Relaxed structures from a DFT study of these cases:
- a 2-atom Ir cluster on α-cristobalite SiO2(101) with 4.9 F per nm²
- a single Ir adatom on α-cristobalite SiO2(101) with 4.9 F per nm²
- a 3-atom Ir cluster on α-cristobalite SiO2(101) with 4.9 F per nm²
- a 4-atom Ir cluster on α-cristobalite SiO2(101) with 4.9 F per nm²
- a 5-atom Ir cluster on α-cristobalite SiO2(101) with 4.9 F per nm²
- a 6-atom Ir cluster on α-cristobalite SiO2(101) with 4.9 F per nm²

They can include metastable forms and reference structures, such as a clean host or a free molecule. Learned potentials proposed many of the starting structures, and made any amorphous part.

A slab (F8H8Ir4O56Si32, net moment 4 μB), relaxed in rev-vdW-DF2 with the first 40 atoms held:
108
Lattice="12.8567 0 0 -2.0524 12.6918 0 0 0 26.7" pbc="T T F"
H 7.08 2.814 2
H 3.353 5.987 2
H -0.375 9.16 2
H 8.755 12.333 2
H 1.73 0.184 2.474
H 10.859 3.357 2.474
H 7.132 6.53 2.474
H 3.405 9.703 2.474
O 5.86 1.102 3.332
O 2.133 4.275 3.332
O 11.262 7.448 3.332
O 7.535 10.621 3.332
Si 6.589 2.542 3.355
Si 2.862 5.715 3.355
Si -0.866 8.888 3.355
Si 8.264 12.061 3.355
Si 2.254 0.294 3.843
O 9.267 0.518 3.774
Si 11.383 3.467 3.843
O 5.539 3.691 3.774
Si 7.656 6.64 3.843
O 1.812 6.864 3.774
Si 3.929 9.813 3.843
O 10.941 10.037 3.774
O 0 2.816 3.898
O 9.129 5.989 3.898
O 5.402 9.162 3.898
O 1.675 12.335 3.898
Si 5.232 0.017 4.345
O 2.383 1.84 4.29
Si 1.505 3.19 4.345
O 11.512 5.013 4.29
Si 10.634 6.363 4.345
O 7.785 8.186 4.29
Si 6.907 9.536 4.345
O 4.058 11.359 4.29
O 7.806 2.578 4.414
O 4.078 5.75 4.414
O 0.351 8.923 4.414
O 9.48 12.096 4.414
Si 9.105 1.715 4.865
O 10.416 2.673 4.893
Si 5.377 4.888 4.866
O 6.688 5.846 4.892
Si 1.651 8.06 4.866
O 2.959 9.024 4.892
Si 10.779 11.235 4.862
O -0.765 12.191 4.893
O 5.259 0.65 5.847
O 1.541 3.822 5.844
O 10.661 6.994 5.847
O 6.941 10.174 5.844
O 8.888 1.111 6.357
O 5.165 4.286 6.359
O 1.448 7.463 6.361
O 10.554 10.639 6.355
Si 4.697 0.375 7.343
O 0.231 2.084 7.318
Si 0.957 3.541 7.332
O 9.342 5.26 7.322
Si 10.088 6.706 7.34
O 5.624 8.434 7.3
Si 6.365 9.881 7.334
O 1.912 11.612 7.344
O -0.119 4.691 7.715
O 9.026 7.865 7.747
O 5.299 11.038 7.743
O 3.631 1.527 7.753
O 10.981 0.575 7.921
Si 9.508 1.256 7.857
O 7.244 3.741 7.934
Si 5.778 4.437 7.861
O 3.533 6.923 7.942
Si 2.053 7.585 7.871
O -0.206 10.112 7.893
Si -1.688 10.784 7.854
Si 12.49 0.983 8.345
O 9.672 2.815 8.284
Si 8.757 4.148 8.347
O 5.959 5.996 8.283
Si 5.047 7.333 8.345
O 2.222 9.156 8.288
Si 1.304 10.476 8.319
O -1.505 12.337 8.295
O 5.905 0.423 8.426
O 2.158 3.592 8.424
O 11.288 6.75 8.429
O 7.563 9.924 8.43
Si 3.467 2.733 8.837
Si -0.266 5.871 8.832
Si 8.874 9.062 8.837
Si 5.154 12.236 8.834
O 8.523 0.482 8.883
O 4.781 3.675 8.886
O 1.054 6.8 8.862
O 10.182 10.014 8.876
F 12.525 1.573 9.815
F 8.797 4.736 9.819
F 5.13 7.953 9.8
F 1.366 11.141 9.809
F -0.493 5.202 10.243
F 3.258 2.118 10.278
F 8.669 8.461 10.284
F 4.927 11.632 10.276
Ir 0.29 9.732 11.332
Ir 2.989 6.247 12.125
Ir 1.304 7.644 12.227
Ir -1.01 8.091 12.357

A slab (F8H8Ir4O56Si32, net moment 2 μB), relaxed in PBEsol with the first 40 atoms held:
108
Lattice="12.8567 0 0 -2.0524 12.6918 0 0 0 26.7" pbc="T T F"
H 7.08 2.814 2
H 3.353 5.987 2
H -0.375 9.16 2
H 8.755 12.333 2
H 1.73 0.184 2.474
H 10.859 3.357 2.474
H 7.132 6.53 2.474
H 3.405 9.703 2.474
O 5.86 1.102 3.332
O 2.133 4.275 3.332
O 11.262 7.448 3.332
O 7.535 10.621 3.332
Si 6.589 2.542 3.355
Si 2.862 5.715 3.355
Si -0.866 8.888 3.355
Si 8.264 12.061 3.355
Si 2.254 0.294 3.843
O 9.267 0.518 3.774
Si 11.383 3.467 3.843
O 5.539 3.691 3.774
Si 7.656 6.64 3.843
O 1.812 6.864 3.774
Si 3.929 9.813 3.843
O 10.941 10.037 3.774
O 0 2.816 3.898
O 9.129 5.989 3.898
O 5.402 9.162 3.898
O 1.675 12.335 3.898
Si 5.232 0.017 4.345
O 2.383 1.84 4.29
Si 1.505 3.19 4.345
O 11.512 5.013 4.29
Si 10.634 6.363 4.345
O 7.785 8.186 4.29
Si 6.907 9.536 4.345
O 4.058 11.359 4.29
O 7.806 2.578 4.414
O 4.078 5.75 4.414
O 0.351 8.923 4.414
O 9.48 12.096 4.414
Si 5.382 4.895 4.849
Si 9.105 1.716 4.863
O 10.414 2.674 4.881
O 6.688 5.85 4.883
Si 1.651 8.064 4.86
O 2.958 9.021 4.882
Si 10.778 11.237 4.857
O -0.768 12.193 4.883
O 10.668 6.99 5.843
O 6.94 10.156 5.844
O 5.273 0.624 5.851
O 1.542 3.794 5.861
O 5.185 4.306 6.345
O 10.549 10.654 6.35
O 8.896 1.14 6.36
O 1.45 7.47 6.354
Si 4.698 0.403 7.343
Si 0.945 3.544 7.347
Si 10.104 6.742 7.341
O 0.179 2.12 7.355
O 9.341 5.314 7.358
O 5.569 8.577 7.419
Si 6.379 9.987 7.357
O 1.88 11.676 7.416
O 3.66 1.619 7.659
O -0.081 4.73 7.735
O 9.064 7.916 7.733
O 5.443 11.239 7.719
Si 5.797 4.529 7.832
Si -1.681 10.811 7.84
Si 9.478 1.308 7.867
Si 2.046 7.645 7.858
O -0.212 10.139 7.875
O 10.942 0.608 7.965
O 7.243 3.821 7.968
O 3.52 6.982 7.951
O 5.959 6.09 8.212
O 9.676 2.872 8.262
O 2.175 9.197 8.284
O -1.53 12.369 8.267
Si 12.455 0.996 8.363
Si 8.763 4.197 8.372
O 11.314 6.788 8.418
Si 5.023 7.404 8.376
O 7.603 9.974 8.425
Si 1.275 10.529 8.386
O 5.871 0.513 8.469
O 2.129 3.569 8.473
Si 3.51 2.796 8.748
O 4.762 3.797 8.85
Si -0.241 5.923 8.824
Si 8.899 9.104 8.824
O 8.466 0.575 8.892
O 1.068 6.86 8.881
O 10.21 10.046 8.886
Si 4.939 12.069 9.063
F 3.992 10.895 9.661
F 12.522 1.552 9.843
F 8.825 4.753 9.849
F 5.076 7.858 9.886
F 1.18 11.058 9.869
F 3.475 2.102 10.208
F -0.453 5.312 10.261
F 8.693 8.495 10.263
Ir 5.641 1.25 10.837
Ir 7.869 0.498 10.875
Ir 5.461 0.823 13.059
Ir 5.528 12.689 13.124

A slab (F8H8Ir4O56Si32, net moment 2 μB), relaxed in rev-vdW-DF2 with the first 40 atoms held:
108
Lattice="12.8567 0 0 -2.0524 12.6918 0 0 0 26.7" pbc="T T F"
H 7.08 2.814 2
H 3.353 5.987 2
H -0.375 9.16 2
H 8.755 12.333 2
H 1.73 0.184 2.474
H 10.859 3.357 2.474
H 7.132 6.53 2.474
H 3.405 9.703 2.474
O 5.86 1.102 3.332
O 2.133 4.275 3.332
O 11.262 7.448 3.332
O 7.535 10.621 3.332
Si 6.589 2.542 3.355
Si 2.862 5.715 3.355
Si -0.866 8.888 3.355
Si 8.264 12.061 3.355
Si 2.254 0.294 3.843
O 9.267 0.518 3.774
Si 11.383 3.467 3.843
O 5.539 3.691 3.774
Si 7.656 6.64 3.843
O 1.812 6.864 3.774
Si 3.929 9.813 3.843
O 10.941 10.037 3.774
O 0 2.816 3.898
O 9.129 5.989 3.898
O 5.402 9.162 3.898
O 1.675 12.335 3.898
Si 5.232 0.017 4.345
O 2.383 1.84 4.29
Si 1.505 3.19 4.345
O 11.512 5.013 4.29
Si 10.634 6.363 4.345
O 7.785 8.186 4.29
Si 6.907 9.536 4.345
O 4.058 11.359 4.29
O 7.806 2.578 4.414
O 4.078 5.75 4.414
O 0.351 8.923 4.414
O 9.48 12.096 4.414
Si 9.104 1.713 4.869
O 10.416 2.673 4.891
Si 5.38 4.891 4.857
O 6.689 5.849 4.893
Si 1.65 8.061 4.867
O 2.961 9.02 4.892
Si 10.776 11.233 4.864
O -0.768 12.192 4.893
O 5.24 0.668 5.834
O 10.677 7.011 5.839
O 6.957 10.162 5.846
O 1.546 3.802 5.861
O 5.173 4.285 6.348
O 8.895 1.123 6.366
O 1.446 7.453 6.359
O 10.537 10.633 6.353
Si 4.682 0.372 7.327
O 9.379 5.284 7.319
Si 10.116 6.732 7.335
O 1.885 11.621 7.329
O 0.216 2.089 7.35
Si 0.962 3.53 7.351
O 5.616 8.53 7.397
Si 6.4 9.961 7.36
O 3.612 1.542 7.73
O 5.451 11.2 7.737
Si 5.817 4.474 7.83
O -0.09 4.696 7.752
O 9.048 7.878 7.75
O -0.202 10.082 7.849
Si -1.67 10.768 7.839
Si 9.502 1.285 7.866
O 7.278 3.777 7.922
O 3.545 6.947 7.928
Si 2.065 7.613 7.859
O 10.963 0.571 7.953
O 5.978 6.036 8.23
O 9.716 2.85 8.265
Si 8.793 4.175 8.341
O 2.201 9.169 8.29
Si 1.289 10.501 8.338
O -1.506 12.328 8.271
O 5.875 0.453 8.405
Si 12.482 0.962 8.356
O 11.326 6.782 8.417
Si 5.051 7.364 8.362
O 7.62 9.961 8.439
O 2.158 3.575 8.469
Si 3.511 2.756 8.789
Si -0.236 5.902 8.835
Si 8.905 9.072 8.844
O 8.472 0.571 8.904
O 4.815 3.705 8.857
O 1.09 6.823 8.887
O 10.232 9.997 8.896
Si 4.925 12.078 9.04
F 4.041 10.908 9.744
F 12.537 1.529 9.839
F 8.829 4.756 9.816
F 1.2 11.09 9.807
F 5.092 7.846 9.87
F 3.456 2.158 10.29
F -0.463 5.298 10.278
F 8.689 8.463 10.288
Ir 7.801 0.591 10.865
Ir 5.654 1.411 11.374
Ir 5.847 12.399 13.016
Ir 5.822 0.563 13.48

A slab (F8H8Ir5O56Si32, net moment 1 μB), relaxed in r2SCAN+rVV10 with the first 40 atoms held:
109
Lattice="12.8567 0 0 -2.0524 12.6918 0 0 0 26.7" pbc="T T F"
H 7.08 2.814 2
H 3.353 5.987 2
H -0.375 9.16 2
H 8.755 12.333 2
H 1.73 0.184 2.474
H 10.859 3.357 2.474
H 7.132 6.53 2.474
H 3.405 9.703 2.474
O 5.86 1.102 3.332
O 2.133 4.275 3.332
O 11.262 7.448 3.332
O 7.535 10.621 3.332
Si 6.589 2.542 3.355
Si 2.862 5.715 3.355
Si -0.866 8.888 3.355
Si 8.264 12.061 3.355
Si 2.254 0.294 3.843
O 9.267 0.518 3.774
Si 11.383 3.467 3.843
O 5.539 3.691 3.774
Si 7.656 6.64 3.843
O 1.812 6.864 3.774
Si 3.929 9.813 3.843
O 10.941 10.037 3.774
O 0 2.816 3.898
O 9.129 5.989 3.898
O 5.402 9.162 3.898
O 1.675 12.335 3.898
Si 5.232 0.017 4.345
O 2.383 1.84 4.29
Si 1.505 3.19 4.345
O 11.512 5.013 4.29
Si 10.634 6.363 4.345
O 7.785 8.186 4.29
Si 6.907 9.536 4.345
O 4.058 11.359 4.29
O 7.806 2.578 4.414
O 4.078 5.75 4.414
O 0.351 8.923 4.414
O 9.48 12.096 4.414
Si 9.103 1.719 4.845
Si 5.375 4.891 4.845
Si 1.651 8.066 4.844
Si 10.78 11.238 4.848
O 10.408 2.674 4.866
O 6.679 5.847 4.867
O 2.955 9.021 4.864
O -0.775 12.194 4.865
O 5.264 0.664 5.826
O 1.539 3.808 5.838
O 10.664 6.979 5.843
O 6.926 10.149 5.841
O 8.899 1.123 6.329
O 5.163 4.299 6.328
O 1.449 7.476 6.325
O 10.587 10.646 6.336
O 1.862 11.637 7.236
Si 4.665 0.377 7.295
O 0.175 2.12 7.302
Si 0.95 3.539 7.315
O 9.276 5.293 7.278
Si 10.056 6.708 7.314
O 5.612 8.457 7.35
Si 6.36 9.892 7.329
O 3.611 1.527 7.702
O -0.083 4.719 7.695
O 9.04 7.897 7.704
O 5.321 11.062 7.718
Si 9.476 1.291 7.831
Si 5.746 4.436 7.83
Si 2.029 7.652 7.828
Si -1.689 10.811 7.838
O 10.939 0.621 7.94
O 7.213 3.772 7.915
O 3.491 6.969 7.899
O -0.218 10.158 7.953
O 9.632 2.851 8.225
O 5.89 5.993 8.248
O 2.207 9.216 8.188
O -1.558 12.369 8.243
Si 12.455 1.009 8.317
Si 8.721 4.175 8.297
Si 4.999 7.324 8.313
Si 1.308 10.541 8.281
O 5.854 0.386 8.386
O 2.136 3.553 8.41
O 11.223 6.685 8.429
O 7.568 9.935 8.397
O 8.461 0.541 8.829
Si 3.456 2.71 8.796
O 4.761 3.642 8.815
Si -0.268 5.911 8.766
O 0.969 6.919 8.782
Si 8.878 9.084 8.79
O 10.172 10.035 8.836
Si 5.129 12.258 8.787
F 1.436 11.196 9.717
F 12.526 1.595 9.775
F 8.785 4.76 9.756
F 5.074 7.917 9.791
F 3.264 2.073 10.215
F -0.394 5.253 10.204
F 8.675 8.468 10.216
F 4.934 11.655 10.22
Ir 3.268 7.35 11.355
Ir 1.859 5.156 11.491
Ir 1.809 9.22 11.778
Ir 4.127 5.195 12.01
Ir 1.251 7.143 12.688

A slab (F8H8Ir5O56Si32, net moment 3 μB), relaxed in r2SCAN+rVV10 with the first 40 atoms held:
109
Lattice="12.8567 0 0 -2.0524 12.6918 0 0 0 26.7" pbc="T T F"
H 7.08 2.814 2
H 3.353 5.987 2
H -0.375 9.16 2
H 8.755 12.333 2
H 1.73 0.184 2.474
H 10.859 3.357 2.474
H 7.132 6.53 2.474
H 3.405 9.703 2.474
O 5.86 1.102 3.332
O 2.133 4.275 3.332
O 11.262 7.448 3.332
O 7.535 10.621 3.332
Si 6.589 2.542 3.355
Si 2.862 5.715 3.355
Si -0.866 8.888 3.355
Si 8.264 12.061 3.355
Si 2.254 0.294 3.843
O 9.267 0.518 3.774
Si 11.383 3.467 3.843
O 5.539 3.691 3.774
Si 7.656 6.64 3.843
O 1.812 6.864 3.774
Si 3.929 9.813 3.843
O 10.941 10.037 3.774
O 0 2.816 3.898
O 9.129 5.989 3.898
O 5.402 9.162 3.898
O 1.675 12.335 3.898
Si 5.232 0.017 4.345
O 2.383 1.84 4.29
Si 1.505 3.19 4.345
O 11.512 5.013 4.29
Si 10.634 6.363 4.345
O 7.785 8.186 4.29
Si 6.907 9.536 4.345
O 4.058 11.359 4.29
O 7.806 2.578 4.414
O 4.078 5.75 4.414
O 0.351 8.923 4.414
O 9.48 12.096 4.414
Si 9.103 1.718 4.849
Si 5.377 4.892 4.848
Si 1.647 8.065 4.844
Si 10.776 11.24 4.839
O 10.407 2.675 4.864
O 6.68 5.849 4.866
O 2.956 9.016 4.868
O -0.774 12.19 4.868
O 5.258 0.653 5.827
O 1.531 3.812 5.837
O 10.696 7.002 5.827
O 6.949 10.127 5.854
O 8.914 1.122 6.332
O 5.187 4.316 6.343
O 1.428 7.473 6.327
O 10.543 10.651 6.324
Si 4.751 0.408 7.341
O 0.254 2.083 7.327
Si 0.984 3.524 7.327
O 9.382 5.274 7.274
Si 10.143 6.691 7.303
Si 6.417 9.945 7.366
O 1.989 11.647 7.387
O 5.7 8.503 7.486
O 3.666 1.55 7.714
O -0.077 4.67 7.74
O 9.081 7.845 7.71
O -0.133 10.154 7.713
O 5.441 11.139 7.744
Si 9.518 1.285 7.822
Si 5.792 4.464 7.837
O 3.543 6.978 7.816
Si 2.058 7.616 7.808
Si -1.604 10.79 7.769
O 10.985 0.603 7.899
O 7.267 3.814 7.904
O 9.699 2.852 8.202
O -1.517 12.327 8.242
Si 12.495 0.969 8.315
Si 8.788 4.168 8.286
O 5.925 6.017 8.274
O 2.192 9.154 8.266
Si 1.33 10.511 8.308
O 5.973 0.522 8.371
O 2.196 3.587 8.391
O 11.337 6.738 8.387
Si 5.015 7.34 8.356
O 7.716 9.986 8.386
Si 9.013 9.079 8.721
O 8.486 0.591 8.834
Si 3.507 2.738 8.793
O 4.803 3.691 8.842
Si -0.213 5.882 8.796
O 1.099 6.809 8.822
O 10.352 9.937 8.812
Si 4.976 12.119 8.99
F 3.756 11.055 9.574
F 8.857 4.76 9.744
F 12.539 1.532 9.783
F 1.115 11.01 9.783
F 4.898 7.812 9.858
F 3.301 2.143 10.228
F -0.426 5.315 10.242
F 8.738 8.502 10.195
Ir 7.313 10.265 10.842
Ir 6.319 12.476 10.773
Ir 4.844 10.402 11.478
Ir 5.587 12.149 13.019
Ir 6.645 9.998 13.092

A slab (F8H8Ir5O56Si32, net moment 3 μB), relaxed in r2SCAN+rVV10 with the first 40 atoms held:
109
Lattice="12.8567 0 0 -2.0524 12.6918 0 0 0 26.7" pbc="T T F"
H 7.08 2.814 2
H 3.353 5.987 2
H -0.375 9.16 2
H 8.755 12.333 2
H 1.73 0.184 2.474
H 10.859 3.357 2.474
H 7.132 6.53 2.474
H 3.405 9.703 2.474
O 5.86 1.102 3.332
O 2.133 4.275 3.332
O 11.262 7.448 3.332
O 7.535 10.621 3.332
Si 6.589 2.542 3.355
Si 2.862 5.715 3.355
Si -0.866 8.888 3.355
Si 8.264 12.061 3.355
Si 2.254 0.294 3.843
O 9.267 0.518 3.774
Si 11.383 3.467 3.843
O 5.539 3.691 3.774
Si 7.656 6.64 3.843
O 1.812 6.864 3.774
Si 3.929 9.813 3.843
O 10.941 10.037 3.774
O 0 2.816 3.898
O 9.129 5.989 3.898
O 5.402 9.162 3.898
O 1.675 12.335 3.898
Si 5.232 0.017 4.345
O 2.383 1.84 4.29
Si 1.505 3.19 4.345
O 11.512 5.013 4.29
Si 10.634 6.363 4.345
O 7.785 8.186 4.29
Si 6.907 9.536 4.345
O 4.058 11.359 4.29
O 7.806 2.578 4.414
O 4.078 5.75 4.414
O 0.351 8.923 4.414
O 9.48 12.096 4.414
Si 9.104 1.719 4.848
Si 5.373 4.893 4.843
Si 1.647 8.063 4.846
Si 10.778 11.238 4.846
O 10.408 2.672 4.866
O 6.678 5.847 4.867
O 2.954 9.017 4.867
O -0.773 12.191 4.866
O 5.258 0.648 5.835
O 1.57 3.813 5.823
O 10.661 6.976 5.839
O 6.959 10.192 5.822
O 8.905 1.129 6.337
O 5.14 4.325 6.335
O 1.442 7.474 6.336
O 10.581 10.652 6.337
O 5.699 8.434 7.245
Si 4.727 0.37 7.332
Si 1.019 3.601 7.322
Si 6.414 9.888 7.303
O 1.933 11.627 7.336
O 0.274 2.167 7.389
Si 10.203 6.744 7.373
O 9.448 5.318 7.458
O 0.004 4.794 7.641
O 7.297 3.829 7.746
O 5.333 11.002 7.737
Si 9.518 1.279 7.827
O 3.686 1.518 7.776
Si 5.818 4.449 7.797
Si 2.062 7.629 7.814
O 9.141 7.905 7.76
Si -1.662 10.83 7.823
O 11.006 0.656 7.874
O 3.554 7.002 7.854
O -0.196 10.159 7.898
Si 5.069 7.341 8.231
O 2.199 9.178 8.248
O -1.502 12.387 8.216
Si 12.506 1.024 8.324
O 9.613 2.815 8.292
O 2.275 3.644 8.34
O 5.935 6.002 8.259
Si 1.311 10.518 8.32
O 5.958 0.4 8.375
Si 8.76 4.176 8.352
O 11.462 6.866 8.369
O 7.609 9.92 8.381
O 8.567 0.442 8.826
Si 3.54 2.767 8.787
O 4.885 3.646 8.837
Si 8.937 9.108 8.807
Si 5.195 12.222 8.788
Si -0.291 5.777 8.918
O 1.103 6.836 8.857
O 10.205 10.094 8.857
F 11.123 4.73 9.643
F 5.17 8.035 9.688
F 12.515 1.515 9.821
F 8.514 4.657 9.828
F 1.355 11.075 9.791
F 3.284 2.215 10.245
F 4.973 11.636 10.227
F 8.711 8.54 10.253
Ir 1.766 6.5 10.884
Ir -0.112 4.811 10.957
Ir 3.931 7.347 11.509
Ir 1.988 4.344 11.954
Ir 2.699 6.247 13.154

A slab (F8H8Ir5O56Si32, net moment 1 μB), relaxed in r2SCAN+rVV10 with the first 40 atoms held:
109
Lattice="12.8567 0 0 -2.0524 12.6918 0 0 0 26.7" pbc="T T F"
H 7.08 2.814 2
H 3.353 5.987 2
H -0.375 9.16 2
H 8.755 12.333 2
H 1.73 0.184 2.474
H 10.859 3.357 2.474
H 7.132 6.53 2.474
H 3.405 9.703 2.474
O 5.86 1.102 3.332
O 2.133 4.275 3.332
O 11.262 7.448 3.332
O 7.535 10.621 3.332
Si 6.589 2.542 3.355
Si 2.862 5.715 3.355
Si -0.866 8.888 3.355
Si 8.264 12.061 3.355
Si 2.254 0.294 3.843
O 9.267 0.518 3.774
Si 11.383 3.467 3.843
O 5.539 3.691 3.774
Si 7.656 6.64 3.843
O 1.812 6.864 3.774
Si 3.929 9.813 3.843
O 10.941 10.037 3.774
O 0 2.816 3.898
O 9.129 5.989 3.898
O 5.402 9.162 3.898
O 1.675 12.335 3.898
Si 5.232 0.017 4.345
O 2.383 1.84 4.29
Si 1.505 3.19 4.345
O 11.512 5.013 4.29
Si 10.634 6.363 4.345
O 7.785 8.186 4.29
Si 6.907 9.536 4.345
O 4.058 11.359 4.29
O 7.806 2.578 4.414
O 4.078 5.75 4.414
O 0.351 8.923 4.414
O 9.48 12.096 4.414
Si 9.102 1.716 4.849
Si 5.376 4.891 4.843
Si 1.653 8.068 4.842
Si 10.777 11.237 4.848
O 10.406 2.672 4.868
O 6.681 5.844 4.867
O 2.956 9.021 4.863
O -0.775 12.191 4.865
O 5.283 0.659 5.828
O 1.5 3.809 5.844
O 10.649 6.976 5.841
O 6.961 10.181 5.827
O 8.895 1.114 6.333
O 5.163 4.287 6.323
O 1.481 7.474 6.327
O 10.562 10.641 6.33
O 5.792 8.325 7.215
O 1.955 11.52 7.155
Si 4.715 0.275 7.289
O 0.268 2.019 7.298
Si 0.993 3.463 7.34
O 9.47 5.179 7.341
Si 10.154 6.644 7.341
Si 6.442 9.801 7.304
Si 9.501 1.196 7.83
O 3.656 1.391 7.766
O 7.286 3.74 7.811
Si 5.803 4.375 7.804
Si 2.121 7.606 7.808
O 9.079 7.746 7.82
O -0.187 10.101 7.819
Si -1.661 10.747 7.816
O 5.327 10.87 7.776
O 10.981 0.557 7.874
O -0.076 4.556 7.865
O 3.613 7.001 7.855
Si 1.315 10.493 8.234
Si 12.488 0.933 8.304
O 9.627 2.73 8.318
Si 8.776 4.093 8.31
O 5.945 5.91 8.281
O 11.411 6.716 8.349
Si 5.134 7.293 8.265
O 2.191 9.148 8.269
O -1.534 12.289 8.279
O 5.919 0.264 8.367
O 2.24 3.491 8.36
O 7.645 9.856 8.373
O 8.527 0.355 8.807
Si 3.528 2.628 8.794
O 4.853 3.542 8.798
Si -0.163 5.864 8.803
O 1.202 6.693 8.754
Si 8.935 9.002 8.825
O 10.237 9.935 8.817
Si 5.166 12.114 8.786
F 1.358 11.268 9.599
F 5.264 7.951 9.692
F 12.501 1.54 9.755
F 8.743 4.686 9.765
F 3.317 2.091 10.249
F 4.934 11.544 10.247
F -0.363 5.448 10.32
F 8.714 8.49 10.289
Ir 0.39 7.683 11.517
Ir 3.506 9.483 11.571
Ir -1.056 9.472 11.972
Ir 2.618 7.526 12.445
Ir 1.284 9.751 12.41

A slab (F8H8Ir5O56Si32, net moment 5 μB), relaxed in r2SCAN+rVV10 with the first 40 atoms held:
109
Lattice="12.8567 0 0 -2.0524 12.6918 0 0 0 26.7" pbc="T T F"
H 7.08 2.814 2
H 3.353 5.987 2
H -0.375 9.16 2
H 8.755 12.333 2
H 1.73 0.184 2.474
H 10.859 3.357 2.474
H 7.132 6.53 2.474
H 3.405 9.703 2.474
O 5.86 1.102 3.332
O 2.133 4.275 3.332
O 11.262 7.448 3.332
O 7.535 10.621 3.332
Si 6.589 2.542 3.355
Si 2.862 5.715 3.355
Si -0.866 8.888 3.355
Si 8.264 12.061 3.355
Si 2.254 0.294 3.843
O 9.267 0.518 3.774
Si 11.383 3.467 3.843
O 5.539 3.691 3.774
Si 7.656 6.64 3.843
O 1.812 6.864 3.774
Si 3.929 9.813 3.843
O 10.941 10.037 3.774
O 0 2.816 3.898
O 9.129 5.989 3.898
O 5.402 9.162 3.898
O 1.675 12.335 3.898
Si 5.232 0.017 4.345
O 2.383 1.84 4.29
Si 1.505 3.19 4.345
O 11.512 5.013 4.29
Si 10.634 6.363 4.345
O 7.785 8.186 4.29
Si 6.907 9.536 4.345
O 4.058 11.359 4.29
O 7.806 2.578 4.414
O 4.078 5.75 4.414
O 0.351 8.923 4.414
O 9.48 12.096 4.414
Si 9.1 1.718 4.846
Si 1.649 8.067 4.846
Si 10.776 11.239 4.842
O 10.407 2.672 4.867
Si 5.376 4.892 4.852
O 6.682 5.847 4.867
O 2.957 9.016 4.867
O -0.776 12.191 4.867
O 5.259 0.674 5.815
O 1.541 3.826 5.831
O 10.693 6.965 5.837
O 6.962 10.135 5.847
O 8.876 1.118 6.324
O 1.454 7.484 6.338
O 10.548 10.653 6.327
O 5.172 4.35 6.362
Si 4.84 0.392 7.348
O 0.332 2.065 7.322
Si 1.029 3.519 7.329
Si 10.164 6.676 7.328
O 9.47 5.217 7.374
Si 6.485 9.909 7.368
O 2.085 11.63 7.398
O 5.878 8.414 7.495
O 9.102 7.843 7.685
O -0.093 10.189 7.664
O 11.033 0.618 7.769
Si 9.521 1.189 7.8
O 3.736 1.491 7.79
O -0.045 4.64 7.775
O 3.592 7.044 7.823
Si 2.081 7.632 7.819
Si -1.585 10.776 7.768
O 5.38 10.973 7.777
O 7.281 3.827 7.855
Si 5.799 4.449 7.851
O 6.146 0.531 8.279
Si 12.518 0.96 8.28
O 9.597 2.726 8.306
Si 8.787 4.112 8.333
O 2.18 9.155 8.316
Si 1.352 10.534 8.312
O -1.509 12.311 8.261
O 2.262 3.576 8.367
O 5.91 5.978 8.377
O 11.394 6.757 8.373
Si 5.072 7.339 8.358
O 7.813 10.036 8.351
O 8.667 0.234 8.786
Si 3.543 2.709 8.82
Si -0.178 5.879 8.802
O 1.16 6.771 8.822
Si 9.051 9.043 8.764
O 10.403 9.901 8.814
O 4.852 3.642 8.868
Si 5.073 12.09 8.967
F 3.672 11.109 9.576
F 12.479 1.531 9.746
F 8.799 4.677 9.802
F 1.068 11.058 9.766
F 4.935 7.897 9.863
F 8.858 8.341 10.156
F 3.292 2.163 10.268
F -0.406 5.336 10.255
Ir 7.483 11.516 10.274
Ir 5.065 11.663 11.23
Ir 6.138 9.439 11.283
Ir 7.905 10.37 12.442
Ir 6.898 12.543 12.423
